Relaxed structures from a DFT study of these cases:
- tetrakis(dimethylamido)hafnium adsorbed on a full inhibitor layer of butanoic acid (bound by nPrCOOH → C4H7O2* + ½ H2; 6.3 per nm²) on bare Ru(0001)
- the reaction Hf(NMe2)4 → C8H23HfN4* + H* (by C-H scission; Hf(NMe2)4 = tetrakis(dimethylamido)hafnium) at a full inhibitor layer of butanoic acid (bound by nPrCOOH → C4H7O2* + ½ H2; 6.3 per nm²) on bare Ru(0001)
- the reaction Hf(NMe2)4 → Hf(NMe2)3* + NMe2* (Hf(NMe2)4 = tetrakis(dimethylamido)hafnium) at a full inhibitor layer of butanoic acid (bound by nPrCOOH → C4H7O2* + ½ H2; 6.3 per nm²) on bare Ru(0001)
- the reaction [C4H7O2]* + Hf(NMe2)4 → NMe2* + [C4H7O2]Hf(NMe2)3* (Hf(NMe2)4 = tetrakis(dimethylamido)hafnium) at a full inhibitor layer of butanoic acid (bound by nPrCOOH → C4H7O2* + ½ H2; 6.3 per nm²) on bare Ru(0001)
- tetrakis(dimethylamido)hafnium adsorbed on a full inhibitor layer of butanoic acid (bound by nPrCOOH → C4H7O2* + ½ H2; 6.3 per nm²), less one molecule per cell, on bare Ru(0001)
- the reaction Hf(NMe2)4 → C8H23HfN4* + H* (by C-H scission; Hf(NMe2)4 = tetrakis(dimethylamido)hafnium) at a full inhibitor layer of butanoic acid (bound by nPrCOOH → C4H7O2* + ½ H2; 6.3 per nm²), less one molecule per cell, on bare Ru(0001)
- the reaction Hf(NMe2)4 → Hf(NMe2)3* + NMe2* (Hf(NMe2)4 = tetrakis(dimethylamido)hafnium) at a full inhibitor layer of butanoic acid (bound by nPrCOOH → C4H7O2* + ½ H2; 6.3 per nm²), less one molecule per cell, on bare Ru(0001)
- the reaction [C4H7O2]* + Hf(NMe2)4 → NMe2* + [C4H7O2]Hf(NMe2)3* (Hf(NMe2)4 = tetrakis(dimethylamido)hafnium) at a full inhibitor layer of butanoic acid (bound by nPrCOOH → C4H7O2* + ½ H2; 6.3 per nm²), less one molecule per cell, on bare Ru(0001)

They can include metastable forms and reference structures, such as a clean host or a free molecule. Learned potentials proposed many of the starting structures, and made any amorphous part.

A slab (C44H87HfN4O18Ru100), relaxed in r2SCAN+rVV10 with the first 50 atoms held:
254
Lattice="13.485 0 0 -6.7425 11.6784 0 0 0 32.5" pbc="T T F"
Ru 0 1.557 6
Ru 2.697 1.557 6
Ru 5.394 1.557 6
Ru 8.091 1.557 6
Ru 10.788 1.557 6
Ru -1.349 3.893 6
Ru 1.348 3.893 6
Ru 4.045 3.893 6
Ru 6.742 3.893 6
Ru 9.439 3.893 6
Ru -2.697 6.229 6
Ru 0 6.229 6
Ru 2.697 6.229 6
Ru 5.394 6.229 6
Ru 8.091 6.229 6
Ru -4.046 8.564 6
Ru -1.349 8.564 6
Ru 1.348 8.564 6
Ru 4.045 8.564 6
Ru 6.742 8.564 6
Ru -5.394 10.9 6
Ru -2.697 10.9 6
Ru 0 10.9 6
Ru 2.697 10.9 6
Ru 5.394 10.9 6
Ru 1.348 0.779 8.126
Ru 4.045 0.779 8.126
Ru 6.742 0.779 8.126
Ru 9.439 0.779 8.126
Ru 12.136 0.779 8.126
Ru 0 3.114 8.126
Ru 2.697 3.114 8.126
Ru 5.394 3.114 8.126
Ru 8.091 3.114 8.126
Ru 10.788 3.114 8.126
Ru -1.349 5.45 8.126
Ru 1.348 5.45 8.126
Ru 4.045 5.45 8.126
Ru 6.742 5.45 8.126
Ru 9.439 5.45 8.126
Ru -2.697 7.786 8.126
Ru 0 7.786 8.126
Ru 2.697 7.786 8.126
Ru 5.394 7.786 8.126
Ru 8.091 7.786 8.126
Ru -4.046 10.121 8.126
Ru -1.349 10.121 8.126
Ru 1.348 10.121 8.126
Ru 4.045 10.121 8.126
Ru 6.742 10.121 8.126
Ru 0.004 1.552 10.24
Ru 8.085 1.553 10.249
Ru 9.439 3.897 10.248
Ru 4.041 8.566 10.244
Ru 2.695 1.561 10.253
Ru 5.402 1.551 10.261
Ru 10.788 1.556 10.252
Ru -1.344 3.888 10.256
Ru 1.348 3.887 10.258
Ru 4.048 3.889 10.256
Ru 6.749 3.893 10.255
Ru -2.698 6.228 10.254
Ru 0.008 6.228 10.258
Ru 2.693 6.23 10.253
Ru 5.401 6.226 10.257
Ru 8.086 6.223 10.262
Ru -4.049 8.568 10.253
Ru -1.34 8.565 10.264
Ru 1.345 8.565 10.272
Ru 6.748 8.568 10.261
Ru -5.401 10.894 10.263
Ru -2.698 10.898 10.26
Ru 0.009 10.898 10.27
Ru 2.693 10.899 10.259
Ru 5.398 10.892 10.259
Ru 1.341 0.766 12.298
Ru 4.043 0.777 12.263
Ru 6.766 0.787 12.327
Ru 9.484 0.77 12.269
Ru 12.08 0.785 12.268
Ru -0.008 3.105 12.302
Ru 2.729 3.101 12.303
Ru 5.385 3.123 12.298
Ru 8.112 3.092 12.292
Ru 10.791 3.07 12.267
Ru 1.347 5.423 12.306
Ru 4.044 5.447 12.257
Ru 9.466 5.436 12.298
Ru -1.374 5.46 12.29
Ru 6.751 5.462 12.317
Ru -2.7 7.785 12.263
Ru 0.002 7.795 12.316
Ru 2.721 7.77 12.302
Ru 5.362 7.809 12.293
Ru 8.091 7.77 12.299
Ru -4.033 10.112 12.298
Ru -1.384 10.142 12.312
Ru 1.356 10.109 12.336
Ru 6.729 10.15 12.325
Ru 4.036 10.165 12.277
O 8.201 2.865 14.343
O 0.084 3.289 14.349
O 1.208 0.658 14.362
O 7.005 0.962 14.412
O 2.99 3.046 14.392
O 5.22 3.272 14.384
O 1.251 5.212 14.371
O 9.681 5.348 14.383
O -1.572 5.545 14.369
O 6.849 5.681 14.394
O 2.935 7.598 14.381
O 8.012 7.608 14.35
O 5.157 7.899 14.376
O 0.05 7.993 14.384
O 1.248 9.898 14.42
O -3.873 10.063 14.375
O -1.644 10.317 14.408
O 6.668 10.488 14.415
C 7.707 1.869 14.941
C 0.656 4.254 14.934
C 7.401 6.676 14.945
C 4.095 3.306 14.95
C -2.688 5.47 14.957
C 4.043 7.776 14.959
C 0.617 8.956 14.977
C -2.778 10.268 14.967
C -6.255 11.483 14.957
H -0.901 1.842 15.808
H 3.152 9.919 16.131
H 11.565 0.461 16.167
H 3.187 0.888 16.164
H -1.869 7.608 16.168
H 4.892 9.93 16.221
H 4.936 0.755 16.256
H 3.61 4.792 16.316
C 0.2 0.099 16.407
H 8.757 0.862 16.431
C 8.069 1.715 16.394
C 4.03 3.777 16.38
C 0.618 4.218 16.437
C -2.676 5.65 16.448
C 7.345 6.766 16.448
H -3.596 7.589 16.4
C 4.024 7.987 16.444
C -2.843 10.556 16.44
C 12.45 1.01 16.506
H 6.087 4.296 16.493
H 6.579 8.754 16.544
C 0.543 8.943 16.485
H 9.731 3.033 16.593
H 8.299 8.682 16.604
C 4.002 0.385 16.695
H 1.332 3.447 16.749
H -0.361 3.837 16.733
H 8.186 3.829 16.725
H 1.839 5.95 16.662
C 3.999 9.501 16.681
H -0.087 10.976 16.654
H 1.062 0.623 16.829
H 8.179 6.174 16.841
H 0.14 6.261 16.785
H 6.441 6.258 16.783
C -2.665 7.147 16.759
H 1.359 8.306 16.838
H -0.372 8.423 16.767
H -3.789 10.18 16.836
H 7.183 1.4 16.949
H 3.282 3.182 16.908
H -1.785 5.182 16.866
H 9.932 5.179 16.887
H 3.14 7.515 16.874
H 4.908 7.548 16.903
H -2.022 10.044 16.946
C 8.73 2.929 17.02
C 7.402 8.189 16.981
H 1.594 10.728 17.007
H 6.785 10.851 16.965
C 5.346 3.809 17.128
C 0.915 5.553 17.088
C 0.607 10.299 17.157
H 5.701 2.787 17.283
C 12.249 1.532 17.92
H 11.4 2.217 17.972
C 3.945 0.67 18.189
C -2.474 7.4 18.247
C 3.921 9.849 18.158
H -0.352 2.073 18.265
H 4.807 5.524 18.349
H 3.731 10.914 18.308
H 3.994 1.736 18.417
C 8.794 2.814 18.536
C 5.206 4.512 18.472
C 7.357 8.225 18.502
H -2.627 8.45 18.503
H 3.018 0.287 18.628
H 12.071 0.721 18.629
C 1.012 5.463 18.602
H -1.468 7.116 18.569
H 3.112 9.299 18.646
C 0.313 10.215 18.647
H 4.779 0.189 18.706
H 4.85 9.596 18.675
H 9.292 1.891 18.847
H -3.183 6.811 18.835
H -0.713 9.888 18.839
H 1.84 4.815 18.903
H 8.201 7.682 18.932
H 6.443 7.761 18.885
H 7.395 9.25 18.882
H 7.788 2.8 18.965
H 9.336 3.651 18.985
H 6.166 4.593 18.988
H 0.097 5.047 19.037
H 4.518 3.971 19.13
H 1.177 6.445 19.054
H 0.974 9.499 19.144
H 0.454 11.184 19.131
H 1.741 2.268 19.337
H -5.903 11.616 19.535
H 6.233 1.633 20.278
H -3.022 10.357 20.321
C 1.634 2.341 20.432
C 0.778 0.106 20.623
H 0.65 2.794 20.629
H -0.245 0.457 20.832
H 2.401 3.036 20.789
H -3.728 8.857 20.933
H 5.91 0.048 21.003
N 1.771 1.055 21.077
H -1.981 9.138 21.074
C -2.967 9.626 21.138
H -5.831 10.82 21.122
C 6.066 1.106 21.232
H 5.29 3.676 21.465
H 7 1.183 21.813
N 4.936 1.643 21.952
C 5.146 3.022 22.339
Hf 3.241 0.596 22.407
N -3.179 10.266 22.419
H 4.287 3.4 22.902
H 6.037 3.134 22.978
H -3.93 8.549 23.4
C -3.154 9.322 23.513
H -2.186 8.802 23.579
H 0.685 1.92 23.845
N 2.62 1.233 24.227
H -3.329 9.832 24.463
C 1.391 1.842 24.675
H 4.536 0.683 24.904
H 1.56 2.854 25.076
C 3.605 1.124 25.284
H 0.914 1.254 25.474
H 3.863 2.106 25.71
H 3.254 0.486 26.11

A slab (C44H87HfN4O18Ru100), relaxed in r2SCAN+rVV10 with the first 50 atoms held:
254
Lattice="13.485 0 0 -6.7425 11.6784 0 0 0 32.5" pbc="T T F"
Ru 0 1.557 6
Ru 2.697 1.557 6
Ru 5.394 1.557 6
Ru 8.091 1.557 6
Ru 10.788 1.557 6
Ru -1.349 3.893 6
Ru 1.348 3.893 6
Ru 4.045 3.893 6
Ru 6.742 3.893 6
Ru 9.439 3.893 6
Ru -2.697 6.229 6
Ru 0 6.229 6
Ru 2.697 6.229 6
Ru 5.394 6.229 6
Ru 8.091 6.229 6
Ru -4.046 8.564 6
Ru -1.349 8.564 6
Ru 1.348 8.564 6
Ru 4.045 8.564 6
Ru 6.742 8.564 6
Ru -5.394 10.9 6
Ru -2.697 10.9 6
Ru 0 10.9 6
Ru 2.697 10.9 6
Ru 5.394 10.9 6
Ru 1.348 0.779 8.126
Ru 4.045 0.779 8.126
Ru 6.742 0.779 8.126
Ru 9.439 0.779 8.126
Ru 12.136 0.779 8.126
Ru 0 3.114 8.126
Ru 2.697 3.114 8.126
Ru 5.394 3.114 8.126
Ru 8.091 3.114 8.126
Ru 10.788 3.114 8.126
Ru -1.349 5.45 8.126
Ru 1.348 5.45 8.126
Ru 4.045 5.45 8.126
Ru 6.742 5.45 8.126
Ru 9.439 5.45 8.126
Ru -2.697 7.786 8.126
Ru 0 7.786 8.126
Ru 2.697 7.786 8.126
Ru 5.394 7.786 8.126
Ru 8.091 7.786 8.126
Ru -4.046 10.121 8.126
Ru -1.349 10.121 8.126
Ru 1.348 10.121 8.126
Ru 4.045 10.121 8.126
Ru 6.742 10.121 8.126
Ru 0.009 1.561 10.247
Ru 8.08 1.559 10.25
Ru 9.438 3.896 10.247
Ru 4.045 8.563 10.248
Ru 2.694 1.562 10.252
Ru 5.401 1.554 10.258
Ru 10.789 1.559 10.258
Ru -1.342 3.89 10.258
Ru 1.346 3.887 10.264
Ru 4.045 3.894 10.256
Ru 6.749 3.894 10.261
Ru -2.699 6.23 10.251
Ru 0.009 6.228 10.256
Ru 2.696 6.232 10.255
Ru 5.399 6.227 10.262
Ru 8.086 6.224 10.263
Ru -4.049 8.567 10.252
Ru -1.342 8.563 10.258
Ru 1.347 8.562 10.265
Ru 6.747 8.564 10.26
Ru -5.398 10.896 10.26
Ru -2.699 10.9 10.256
Ru 0.005 10.901 10.261
Ru 2.696 10.899 10.256
Ru 5.397 10.892 10.256
Ru 1.342 0.762 12.296
Ru 4.042 0.773 12.259
Ru 6.76 0.787 12.322
Ru 9.468 0.783 12.283
Ru 12.101 0.8 12.279
Ru -0.008 3.118 12.325
Ru 2.725 3.1 12.306
Ru 5.376 3.125 12.295
Ru 8.111 3.089 12.3
Ru 10.793 3.088 12.268
Ru 1.353 5.431 12.301
Ru 9.465 5.434 12.293
Ru -1.373 5.467 12.285
Ru 4.044 5.45 12.263
Ru 6.747 5.463 12.324
Ru -2.7 7.783 12.258
Ru 0.006 7.798 12.313
Ru 2.725 7.782 12.308
Ru 5.364 7.812 12.306
Ru 8.093 7.765 12.3
Ru -4.03 10.112 12.301
Ru -1.382 10.139 12.301
Ru 1.349 10.109 12.306
Ru 4.04 10.149 12.284
Ru 6.74 10.137 12.31
H 10.772 0.023 13.418
O 1.198 0.607 14.359
O 6.929 0.969 14.422
O 8.141 2.865 14.367
O 2.967 2.959 14.406
O 5.201 3.193 14.383
O 0.08 3.344 14.406
O 1.291 5.243 14.362
O 9.685 5.315 14.383
O -1.574 5.605 14.364
O 6.829 5.674 14.419
O 8.032 7.577 14.357
O 2.934 7.714 14.403
O 0.075 8.009 14.395
O 5.16 7.967 14.41
O 1.257 9.927 14.37
O -3.849 10.025 14.396
O -1.618 10.268 14.399
O 6.725 10.393 14.4
C -2.688 5.491 14.947
C -6.184 11.371 14.949
C 7.526 1.94 14.965
C 4.088 3.088 14.97
C 0.661 4.323 14.952
C 7.415 6.653 14.958
C 4.045 7.846 14.986
C 0.645 8.989 14.951
C -2.739 10.175 14.973
H -1.862 7.635 16.2
H 4.832 0.618 16.299
H 4.945 5.176 16.267
H 3.09 0.606 16.426
H 1.244 1.789 16.37
C -2.677 5.678 16.436
H -3.595 7.614 16.366
C 7.572 1.992 16.475
C 4.111 3.227 16.466
C 0.63 4.401 16.458
H 3.211 5.16 16.457
H 1.562 6.31 16.547
C 7.405 6.758 16.466
C 4.028 7.816 16.495
H 6.521 8.691 16.496
H 8.235 8.725 16.491
C 0.614 9.05 16.457
C -2.751 10.341 16.468
H -0.138 11.037 16.542
C -6.261 11.488 16.453
H -0.468 1.721 16.586
H 8.538 3.88 16.641
H 6.811 3.983 16.635
H -0.151 6.384 16.61
H 1.58 10.947 16.63
C 3.997 0.144 16.824
H 8.46 1.428 16.784
H 1.484 3.826 16.828
H -0.258 3.874 16.817
C 4.131 4.705 16.824
H -1.779 5.22 16.844
H 8.293 6.239 16.838
C -2.679 7.169 16.756
H 3.16 7.233 16.798
H 4.913 7.285 16.837
H -0.278 8.534 16.814
H 1.459 8.461 16.825
H 3.148 9.761 16.822
H 6.348 10.939 16.801
C 0.465 1.254 16.914
H 6.715 1.445 16.875
H 3.233 2.745 16.897
H 5.003 2.741 16.862
H 9.94 5.191 16.881
H 6.556 6.197 16.859
C 7.388 8.202 16.937
H -3.636 9.858 16.883
H -1.87 9.861 16.891
H -5.39 10.966 16.863
H 10.864 0.74 17.042
H 10.893 2.923 17.013
C 7.642 3.4 17.036
C 0.698 5.817 16.99
H 4.883 9.723 17.004
C 0.671 10.464 16.994
C 3.972 9.161 17.21
C 10.742 0.617 18.122
C 11.022 2.963 18.091
H 9.732 0.241 18.315
C 4.112 0.35 18.328
C 4.295 4.913 18.323
C -2.54 7.404 18.253
C 0.647 1.398 18.413
C 0.756 5.847 18.509
C 7.397 8.333 18.453
H -2.689 8.45 18.526
C 0.602 10.503 18.51
H 4.71 11.545 18.469
H 3.979 1.397 18.612
C 7.638 3.403 18.558
H 11.184 3.921 18.569
H 5.301 4.639 18.645
H 4.117 5.949 18.617
H -1.548 7.106 18.6
H 5.089 0.029 18.69
H 1.629 1.043 18.726
H 0.547 2.441 18.733
C 3.815 8.907 18.707
N 10.968 1.87 18.829
H -3.274 6.809 18.806
H 7.201 9.363 18.767
H 3.593 4.285 18.881
H -0.102 5.322 18.943
H 1.655 5.351 18.88
H 0.753 6.87 18.899
H 6.635 7.695 18.911
H 8.358 8.035 18.875
H 2.917 8.314 18.904
H -0.293 9.993 18.88
H -3.383 11.439 18.861
H 0.574 11.531 18.88
H -0.096 0.807 18.956
H 8.485 2.838 18.958
H 6.725 2.943 18.951
H 7.697 4.42 18.96
H 1.462 10.006 18.962
H 4.666 8.343 19.092
H 3.74 9.826 19.29
H -1.762 5.501 20.483
H 9.056 0.107 20.636
H 7.629 1.136 20.742
H 10.291 4.499 20.751
H -6.18 11.163 20.945
Hf 11.208 1.931 20.97
H 0.512 1.228 21.182
C -2.237 4.812 21.194
C 8.508 0.786 21.302
H 0.445 4.699 21.327
H 5.267 9.823 21.443
N 12.163 0.247 21.548
N -1.389 3.664 21.481
C 0.13 0.278 21.571
N 9.341 1.894 21.725
H 7.767 3.282 21.962
C -0.111 4.064 22.03
H 3.82 10.654 22.037
H -2.475 5.38 22.104
C 4.911 10.666 22.051
H 8.152 0.19 22.154
H 0.502 3.191 22.257
C 8.606 2.847 22.527
H 0.519 0.154 22.591
H 9.255 3.661 22.852
H -0.238 4.635 22.96
H 5.234 10.486 23.086
H 8.186 2.374 23.425

A slab (C44H87HfN4O18Ru100), relaxed in r2SCAN+rVV10 with the first 50 atoms held:
254
Lattice="13.485 0 0 -6.7425 11.6784 0 0 0 32.5" pbc="T T F"
Ru 0 1.557 6
Ru 2.697 1.557 6
Ru 5.394 1.557 6
Ru 8.091 1.557 6
Ru 10.788 1.557 6
Ru -1.349 3.893 6
Ru 1.348 3.893 6
Ru 4.045 3.893 6
Ru 6.742 3.893 6
Ru 9.439 3.893 6
Ru -2.697 6.229 6
Ru 0 6.229 6
Ru 2.697 6.229 6
Ru 5.394 6.229 6
Ru 8.091 6.229 6
Ru -4.046 8.564 6
Ru -1.349 8.564 6
Ru 1.348 8.564 6
Ru 4.045 8.564 6
Ru 6.742 8.564 6
Ru -5.394 10.9 6
Ru -2.697 10.9 6
Ru 0 10.9 6
Ru 2.697 10.9 6
Ru 5.394 10.9 6
Ru 1.348 0.779 8.126
Ru 4.045 0.779 8.126
Ru 6.742 0.779 8.126
Ru 9.439 0.779 8.126
Ru 12.136 0.779 8.126
Ru 0 3.114 8.126
Ru 2.697 3.114 8.126
Ru 5.394 3.114 8.126
Ru 8.091 3.114 8.126
Ru 10.788 3.114 8.126
Ru -1.349 5.45 8.126
Ru 1.348 5.45 8.126
Ru 4.045 5.45 8.126
Ru 6.742 5.45 8.126
Ru 9.439 5.45 8.126
Ru -2.697 7.786 8.126
Ru 0 7.786 8.126
Ru 2.697 7.786 8.126
Ru 5.394 7.786 8.126
Ru 8.091 7.786 8.126
Ru -4.046 10.121 8.126
Ru -1.349 10.121 8.126
Ru 1.348 10.121 8.126
Ru 4.045 10.121 8.126
Ru 6.742 10.121 8.126
Ru 0.009 1.561 10.249
Ru 8.08 1.558 10.249
Ru 9.438 3.896 10.246
Ru 4.044 8.565 10.242
Ru 2.693 1.561 10.255
Ru 5.401 1.553 10.259
Ru 10.789 1.559 10.259
Ru -1.341 3.889 10.259
Ru 1.345 3.886 10.265
Ru 4.045 3.892 10.256
Ru 6.75 3.893 10.259
Ru -2.698 6.231 10.25
Ru 0.009 6.23 10.257
Ru 2.695 6.23 10.251
Ru 5.4 6.224 10.256
Ru 8.086 6.225 10.262
Ru -4.049 8.568 10.253
Ru -1.341 8.564 10.26
Ru 1.345 8.565 10.266
Ru 6.749 8.566 10.258
Ru -5.399 10.898 10.263
Ru -2.699 10.9 10.257
Ru 0.005 10.9 10.263
Ru 2.695 10.898 10.257
Ru 5.398 10.892 10.257
Ru 1.338 0.763 12.308
Ru 4.042 0.775 12.261
Ru 6.762 0.787 12.323
Ru 9.468 0.781 12.282
Ru 12.101 0.798 12.28
Ru -0.008 3.119 12.329
Ru 2.725 3.101 12.308
Ru 5.378 3.124 12.295
Ru 8.112 3.088 12.298
Ru 10.792 3.088 12.268
Ru 1.351 5.431 12.301
Ru 4.044 5.448 12.258
Ru 9.465 5.435 12.29
Ru -1.373 5.468 12.283
Ru 6.751 5.463 12.322
Ru -2.701 7.784 12.259
Ru 0.006 7.803 12.321
Ru 2.72 7.775 12.296
Ru 5.366 7.802 12.287
Ru 8.093 7.767 12.302
Ru -4.032 10.114 12.3
Ru -1.383 10.141 12.302
Ru 1.35 10.109 12.315
Ru 4.04 10.146 12.283
Ru 6.738 10.138 12.315
H 10.77 0.019 13.415
O 1.175 0.613 14.38
O 6.934 0.971 14.424
O 8.156 2.859 14.36
O 2.971 2.999 14.406
O 5.206 3.215 14.38
O 0.081 3.353 14.41
O 1.279 5.259 14.36
O 9.681 5.316 14.371
O -1.577 5.602 14.359
O 6.844 5.677 14.412
O 2.932 7.645 14.376
O 8.024 7.595 14.364
O 5.164 7.89 14.366
O 0.065 8.037 14.408
O 1.259 9.945 14.39
O -3.855 10.045 14.389
O -1.624 10.299 14.395
O 6.713 10.393 14.409
C -2.693 5.491 14.939
C 4.045 7.814 14.944
C 7.539 1.937 14.964
C 4.09 3.149 14.968
C 0.653 4.338 14.955
C 7.405 6.668 14.959
C 0.631 9.016 14.971
C -2.747 10.218 14.966
C -6.205 11.373 14.968
H 3.063 9.953 16.117
H 4.795 10.05 16.101
H 4.917 5.315 16.174
H -1.88 7.653 16.179
H 4.822 0.697 16.26
H -3.619 7.62 16.271
H 3.076 0.696 16.362
H 0.927 1.871 16.376
H 3.184 5.289 16.37
C -2.695 5.693 16.422
C 4.03 8.072 16.418
C 7.581 2.004 16.474
C 4.107 3.36 16.455
H 6.849 4.011 16.538
C 0.614 4.427 16.463
C 7.356 6.768 16.467
H 6.597 8.76 16.479
C 0.579 9.07 16.481
C -2.772 10.423 16.455
C -6.288 11.483 16.475
H 8.57 3.881 16.649
H 1.557 6.336 16.553
H -0.159 6.413 16.594
C 3.956 9.583 16.622
H -0.16 11.066 16.625
H -0.757 1.563 16.666
C -2.717 7.192 16.711
H 8.305 8.68 16.652
C 3.976 0.236 16.78
H 8.467 1.442 16.799
H -0.278 3.905 16.819
H 1.464 3.851 16.842
C 4.11 4.856 16.752
H 6.469 6.242 16.822
H -0.314 8.54 16.813
H 6.412 10.826 16.845
H 1.555 10.952 16.8
C 0.251 1.234 16.946
H 6.718 1.469 16.874
H 3.232 2.887 16.903
H 5.002 2.899 16.874
H -1.801 5.244 16.85
H 9.918 5.212 16.864
H 8.206 6.203 16.862
H 3.163 7.589 16.869
H 4.926 7.667 16.882
H 1.421 8.479 16.852
H -1.899 9.948 16.898
H -3.664 9.952 16.869
H -5.346 11.092 16.873
C 7.644 3.425 17.004
C 0.684 5.848 16.988
C 7.384 8.198 16.98
C 0.624 10.462 17.081
H 10.828 3.274 17.864
C 3.945 9.937 18.101
C 4.277 5.121 18.242
C -2.641 7.459 18.206
C 4.071 0.462 18.283
H 3.518 10.924 18.267
C 0.482 1.4 18.441
C 7.551 3.475 18.521
C 0.728 5.899 18.508
H 4.071 6.161 18.502
C 7.244 8.268 18.493
H -2.814 8.507 18.455
H 4.95 9.919 18.529
H 11.227 1.096 18.608
H 3.946 1.513 18.551
H 5.293 4.89 18.567
H -1.66 7.179 18.597
C 0.484 10.417 18.596
H 5.039 0.135 18.664
H 1.535 1.258 18.689
H -3.391 6.866 18.741
H 3.34 9.222 18.667
H 0.186 2.396 18.781
H 3.598 4.492 18.826
H 6.288 7.852 18.825
H -3.44 11.567 18.811
H 6.614 3.032 18.874
C 10.998 3.604 18.884
H 7.597 4.503 18.894
H -0.144 5.404 18.948
H 1.612 5.386 18.893
H 0.754 6.929 18.876
H 7.302 9.299 18.853
H -0.469 9.968 18.895
H -0.087 0.666 19.021
H 8.37 2.926 18.989
H 8.034 7.7 18.991
H 1.277 9.817 19.048
H 0.533 11.418 19.036
H -2.32 4.655 19.083
H 9.614 1.222 19.326
C 10.685 1.359 19.519
N 10.973 2.738 19.892
H 10.985 0.671 20.312
H -1.249 6.622 20.8
H -2.794 5.923 21.301
H 0.228 2.087 21.39
H 0.862 5.594 21.629
C -1.769 6.137 21.636
H 0.004 0.367 21.701
H 8.853 1.694 21.899
H 7.616 2.956 21.874
Hf 11.278 3.248 21.932
N -1.093 4.922 22.058
C -0.018 1.358 22.176
C 8.436 2.531 22.471
C 0.276 5.169 22.455
H -1.844 6.867 22.455
N 12.171 1.647 22.765
N 9.458 3.519 22.765
H 0.756 4.242 22.772
H 0.791 1.394 22.919
H 8.137 5.16 22.98
H 0.328 5.877 23.294
H 8.002 2.113 23.391
H 4.991 11.345 23.354
C 8.937 4.635 23.523
H 9.729 5.355 23.739
C 11.785 0.684 23.769
H 10.805 0.936 24.176
H 8.516 4.304 24.483
H 12.502 0.66 24.601
